Relaxed crystal structures

Tl5Se2Br (I4/mcm), relaxed in r2SCAN+rVV10:
{"group": "I4/mcm", "cell": {"a": 8.618, "c": 12.935}, "sites": [["Tl", "4c", 0, 0, 0], ["Tl", "16l", 0.1473, 0.6473, 0.1461], ["Se", "8h", 0.3421, 0.8421, 0], ["Br", "4a", 0, 0, 0.25]]}

Re3Se4Br (P21/c), relaxed in r2SCAN+rVV10:
{"group": "P2_1/n", "cell": {"a": 6.6, "b": 11.913, "c": 10.28, "beta": 100.14}, "sites": [["Re", "4e", 0.0912, 0.1408, 0.0624], ["Re", "4e", 0.121, 0.9336, 0.1576], ["Re", "4e", 0.2395, 0.98, 0.936], ["Se", "4e", 0.4332, 0.0581, 0.1679], ["Se", "4e", 0.9715, 0.0896, 0.2757], ["Se", "4e", 0.2029, 0.1756, 0.8429], ["Se", "4e", 0.2596, 0.7831, 0.025], ["Br", "4e", 0.2108, 0.3501, 0.1139]]}

MoSeBr (F-43m), relaxed in r2SCAN+rVV10:
{"group": "F-43m", "cell": {"a": 10.167}, "sites": [["Mo", "16e", 0.5983, 0.5983, 0.5983], ["Se", "16e", 0.3633, 0.3633, 0.3633], ["Br", "16e", 0.8703, 0.8703, 0.8703]]}

WSeBr (F-43m), relaxed in r2SCAN+rVV10:
{"group": "F-43m", "cell": {"a": 10.168}, "sites": [["W", "16e", 0.5971, 0.5971, 0.5971], ["Se", "16e", 0.3616, 0.3616, 0.3616], ["Br", "16e", 0.8694, 0.8694, 0.8694]]}

Mo3Se2Br2 (P-1), relaxed in r2SCAN+rVV10:
{"group": "P-1", "cell": {"a": 6.958, "b": 6.769, "c": 6.766, "alpha": 94.09, "beta": 94.59, "gamma": 93.5}, "sites": [["Mo", "2i", 0.2506, 0.4138, 0.5466], ["Mo", "2i", 0.5444, 0.2404, 0.415], ["Mo", "2i", 0.42, 0.5468, 0.2394], ["Br", "2i", 0.1194, 0.7309, 0.3706], ["Se", "2i", 0.3756, 0.1251, 0.7275], ["Se", "2i", 0.7211, 0.372, 0.1261], ["Br", "2i", 0.211, 0.2057, 0.2025]]}

W3Se2Br2 (P-1), relaxed in r2SCAN+rVV10:
{"group": "P-1", "cell": {"a": 6.973, "b": 6.765, "c": 6.757, "alpha": 94.01, "beta": 94.25, "gamma": 93.53}, "sites": [["W", "2i", 0.2506, 0.4135, 0.5472], ["W", "2i", 0.5452, 0.24, 0.415], ["W", "2i", 0.4206, 0.547, 0.2388], ["Br", "2i", 0.117, 0.7334, 0.3707], ["Se", "2i", 0.3732, 0.1225, 0.7312], ["Se", "2i", 0.7255, 0.371, 0.1233], ["Br", "2i", 0.2101, 0.2034, 0.2018]]}

WSeBr (P-1), relaxed in r2SCAN+rVV10:
{"group": "P-1", "cell": {"a": 6.669, "b": 7.034, "c": 7.404, "alpha": 76.64, "beta": 103.24, "gamma": 61.02}, "sites": [["W", "2i", 0.1923, 0.8046, 0.0062], ["W", "2i", 0.2526, 0.1797, -0.0092], ["Se", "2i", 0.0522, 0.8064, 0.2904], ["Se", "2i", 0.5493, 0.7758, 0.2588], ["Br", "2i", 0.0306, 0.3231, 0.2243], ["Br", "2i", 0.5119, 0.3148, 0.2027]]}

WSeBr (R3m), relaxed in r2SCAN+rVV10:
{"group": "R3m", "cell": {"a": 7.091, "c": 17.788}, "sites": [["W", "3a", 0, 0, 0.0971], ["W", "9b", 0.135, 0.865, 0.9691], ["Br", "3a", 0, 0, 0.8628], ["Se", "9b", 0.8144, 0.1856, 0.0462], ["Se", "3a", 0, 0, 0.3681], ["Br", "9b", 0.4946, 0.5054, 0.8758]]}
